Relaxed surfaces of VReSi4 (Cmmm)

Miller indices refer to the conventional cell with roughly a = 4.5 Å, b = 7.7 Å, c = 4.5 Å. A slab's termination, or an adsorbate's site, needn't be the most stable one. Unless it was free, the lattice is the bulk crystal's, which may come from another functional.

A (001) slab (4 Re, 16 Si and 4 V atoms), relaxed in r2SCAN with the first 12 atoms held:
24
Lattice="4.4328 0 0 -2.1905 3.8538 0 0 0 30.1321" pbc="T T F"
Si 3.362 0.623 11.729
Re 1.121 1.927 11.729
Si -1.119 3.23 11.729
V 0 0 13.954
Si 2.235 1.279 13.954
Si 0.008 2.575 13.954
Si 3.362 0.623 16.178
Re 1.121 1.927 16.178
Si -1.119 3.23 16.178
V 0 0 18.403
Si 2.235 1.279 18.403
Si 0.008 2.575 18.403
Si 3.364 0.622 7.213
Si -1.121 3.232 7.213
Re 1.121 1.927 7.43
V 0 0 9.532
Si 2.236 1.278 9.486
Si 0.007 2.575 9.486
Si 3.358 0.626 20.649
Re 1.121 1.927 20.61
Si -1.115 3.228 20.649
V 0 0 22.788
Si 2.202 1.298 22.852
Si 0.04 2.556 22.852

A (111) slab (5 Re, 20 Si and 5 V atoms), relaxed in r2SCAN:
30
Lattice="4.4328 0 0 2.1905 5.8861 0 0 0 28.1824" pbc="T T F"
Si 1.156 0.499 7.363
Si 4.541 3.36 7.394
V 2.252 2.532 8.31
Re 5.532 5.496 8.365
Si 4.435 1.69 9.213
Si 3.28 4.617 9.17
Si 2.209 0.825 10.205
Si 5.552 3.813 10.171
V 0.017 0.004 11.204
Re 3.314 2.949 11.194
Si 4.434 5.052 12.139
Si 1.079 2.097 12.154
Si 3.361 1.274 13.102
Si 2.202 4.2 13.124
Re 1.121 0.42 14.091
V 4.433 3.363 14.091
Si 2.231 2.526 15.058
Si 5.505 5.452 15.08
Si 4.432 1.674 16.043
Si 3.354 4.629 16.029
V 2.226 0.836 16.978
Re 5.552 3.777 16.988
Si 0.033 0.015 17.978
Si 3.313 2.913 18.011
Si 1.153 2.109 19.013
Si 4.43 5.036 18.97
Re 3.333 1.23 19.817
V 2.181 4.194 19.873
Si 1.086 0.341 20.82
Si 4.325 3.366 20.788

A (131) slab (6 Re, 24 Si and 6 V atoms), relaxed in r2SCAN:
36
Lattice="6.2805 0 0 1.5692 6.1002 0 0 0 24.5378" pbc="T T F"
Si 2.273 5.946 7.24
Si 1.488 2.864 7.259
Si 3.962 3.859 7.254
Si 3.191 0.774 7.373
V 6.247 4.879 7.357
Re 5.448 1.858 7.479
Si 5.499 0.2 9.255
V 1.576 1.226 9.254
Si 3.89 2.262 9.297
Si 6.255 3.271 9.305
Re 2.346 4.287 9.29
Si 4.7 5.278 9.274
Si 2.376 2.645 11.237
Re 3.918 0.614 11.297
Si 6.285 1.629 11.269
V 4.707 3.663 11.296
Si 7.04 4.689 11.298
Si 3.129 5.695 11.278
V 6.272 0.003 13.242
Re 7.06 3.052 13.241
Si 5.507 5.077 13.24
Si 2.322 1.021 13.301
Si 4.693 2.037 13.269
Si 3.138 4.071 13.259
Si 4.724 0.395 15.232
Si 0.808 1.404 15.24
Re 3.921 5.48 15.248
V 3.122 2.44 15.284
Si 5.479 3.466 15.283
Si 1.567 4.488 15.264
Re 5.53 1.808 17.059
Si 1.507 2.892 17.165
V 6.301 4.887 17.18
Si 3.209 0.802 17.279
Si 3.994 3.82 17.297
Si 2.305 5.907 17.284
